Relaxed surfaces of PaCu2Ga2 (I4/mmm)

Miller indices refer to the conventional cell with roughly a = 4.1 Å, c = 10.0 Å. A slab's termination, or an adsorbate's site, needn't be the most stable one. Unless it was free, the lattice is the bulk crystal's, which may come from another functional.

A (103) slab (8 Cu, 8 Ga and 4 Pa atoms), relaxed in RPBE with the first 10 atoms held:
20
Lattice="4.1891 0 0 -2.0945 8.0307 0 0 0 24.6302" pbc="T T F"
Cu 0 6.31 10.359
Ga 0 3.876 10.664
Pa 2.095 1.475 11.011
Ga 2.095 7.105 11.358
Cu 2.095 4.671 11.663
Cu 0 3.032 12.967
Ga 0 0.598 13.272
Pa 0 6.228 13.619
Ga 2.095 3.827 13.966
Cu 2.095 1.393 14.272
Ga 0 6.976 7.917
Cu 2.095 1.441 8.166
Ga 0 2.652 8.393
Pa 2.095 4.889 8.67
Cu 0 0.06 8.94
Cu 2.095 7.643 15.69
Pa 0 2.814 15.96
Ga 2.095 5.052 16.237
Cu 0 6.262 16.464
Ga 2.095 0.728 16.713

A (103) slab (8 Cu, 8 Ga and 4 Pa atoms), relaxed in RPBE with the first 10 atoms held:
20
Lattice="4.1891 0 0 -2.0945 8.0307 0 0 0 24.6302" pbc="T T F"
Ga 0 6.976 6.667
Cu 2.095 1.441 6.916
Ga 0 2.652 7.143
Pa 2.095 4.889 7.42
Cu 0 0.06 7.69
Cu 0 6.31 9.109
Ga 0 3.876 9.414
Pa 2.095 1.475 9.761
Ga 2.095 7.105 10.108
Cu 2.095 4.671 10.413
Cu 0 2.953 11.688
Ga 0 0.438 12.184
Pa 0 6.177 12.316
Cu 2.095 1.497 12.763
Ga 2.095 3.958 12.764
Cu 2.095 7.31 14.507
Pa 0 2.642 14.619
Ga 2.095 0.492 15.148
Ga 2.095 4.776 15.232
Cu 0 6 15.184

A (103) slab with H added as an adsorbate (16 Cu, 16 Ga, 1 H and 8 Pa atoms), relaxed in RPBE with the first 20 atoms held:
41
Lattice="2.0945 8.0307 0 -8.3782 0 0 0 0 24.6302" pbc="T T F"
Ga -4.189 6.976 6.667
Ga 0 6.976 6.667
Cu -6.284 1.441 6.916
Cu -2.095 1.441 6.916
Ga -4.189 2.652 7.143
Ga 0 2.652 7.143
Pa -6.284 4.889 7.42
Pa -2.095 4.889 7.42
Cu -4.189 0.06 7.69
Cu 0 0.06 7.69
Cu -4.189 6.31 9.109
Cu 0 6.31 9.109
Ga -4.189 3.876 9.414
Ga 0 3.876 9.414
Pa -6.284 1.475 9.761
Pa -2.095 1.475 9.761
Ga -6.284 7.105 10.108
Ga -2.095 7.105 10.108
Cu -6.284 4.671 10.413
Cu -2.095 4.671 10.413
Cu 0.038 2.934 11.682
Cu -4.227 2.952 11.683
Ga 0.017 0.437 12.186
Ga -4.204 0.464 12.15
Pa -4.174 6.163 12.368
Pa -0.015 6.169 12.351
Ga -2.092 3.863 12.653
Cu -2.094 1.421 12.813
Cu -6.283 1.499 12.813
Ga -6.285 3.955 12.775
Cu -6.275 7.429 14.546
Cu -2.105 7.571 14.529
Pa -4.123 2.728 14.647
Pa -0.063 2.753 14.648
Ga -2.105 5.082 14.876
Ga -2.068 0.557 15.23
Ga -6.31 0.651 15.238
Ga -6.261 4.862 15.203
Cu 0.029 6.09 15.227
Cu -4.206 6.156 15.242
H -2.096 3.195 15.559

A (103) slab with CO added as an adsorbate (1 C, 16 Cu, 16 Ga, 1 O and 8 Pa atoms), relaxed in RPBE with the first 20 atoms held:
42
Lattice="2.0945 8.0307 0 -8.3782 0 0 0 0 24.6302" pbc="T T F"
Ga -4.189 6.976 6.667
Ga 0 6.976 6.667
Cu -6.284 1.441 6.916
Cu -2.095 1.441 6.916
Ga -4.189 2.652 7.143
Ga 0 2.652 7.143
Pa -6.284 4.889 7.42
Pa -2.095 4.889 7.42
Cu -4.189 0.06 7.69
Cu 0 0.06 7.69
Cu -4.189 6.31 9.109
Cu 0 6.31 9.109
Ga -4.189 3.876 9.414
Ga 0 3.876 9.414
Pa -6.284 1.475 9.761
Pa -2.095 1.475 9.761
Ga -6.284 7.105 10.108
Ga -2.095 7.105 10.108
Cu -6.284 4.671 10.413
Cu -2.095 4.671 10.413
Cu -4.144 2.977 11.699
Cu -0.039 2.983 11.696
Ga -4.177 0.503 12.137
Ga -0.017 0.507 12.116
Pa -4.187 6.168 12.311
Pa 0.011 6.178 12.363
Ga -6.288 3.849 12.651
Ga -2.086 3.938 12.794
Cu -6.295 1.409 12.851
Cu -2.091 1.486 12.864
Cu -2.031 7.597 14.491
Cu -6.253 7.795 14.527
Ga -6.249 5.291 14.724
Pa -4.34 2.948 14.839
Pa 0.131 2.902 14.882
Ga -2.035 5.066 15.104
Cu 0.037 6.346 15.223
Ga -6.169 0.64 15.287
Ga -2.113 0.825 15.322
Cu -4.129 6.224 15.256
C -6.161 3.079 16.143
O -7.265 3.112 16.862

A (103) slab (16 Cu, 16 Ga and 8 Pa atoms), relaxed in RPBE with the first 20 atoms held:
40
Lattice="2.0945 8.0307 0 -8.3782 0 0 0 0 24.6302" pbc="T T F"
Ga -4.189 6.976 6.667
Ga 0 6.976 6.667
Cu -6.284 1.441 6.916
Cu -2.095 1.441 6.916
Ga -4.189 2.652 7.143
Ga 0 2.652 7.143
Pa -6.284 4.889 7.42
Pa -2.095 4.889 7.42
Cu -4.189 0.06 7.69
Cu 0 0.06 7.69
Cu -4.189 6.31 9.109
Cu 0 6.31 9.109
Ga -4.189 3.876 9.414
Ga 0 3.876 9.414
Pa -6.284 1.475 9.761
Pa -2.095 1.475 9.761
Ga -6.284 7.105 10.108
Ga -2.095 7.105 10.108
Cu -6.284 4.671 10.413
Cu -2.095 4.671 10.413
Cu -4.189 2.953 11.686
Cu -0.001 2.953 11.686
Ga -4.19 0.442 12.178
Ga -0.001 0.441 12.18
Pa -4.19 6.18 12.318
Pa 0 6.179 12.318
Cu -6.284 1.49 12.772
Cu -2.095 1.491 12.771
Ga -6.284 3.954 12.76
Ga -2.095 3.955 12.761
Cu -6.284 7.319 14.507
Cu -2.094 7.32 14.507
Pa -4.19 2.643 14.617
Pa 0 2.647 14.618
Ga -6.286 0.496 15.16
Ga -2.093 0.496 15.159
Ga -6.282 4.78 15.229
Ga -2.095 4.778 15.23
Cu -4.188 6.006 15.187
Cu -0.001 6.005 15.186
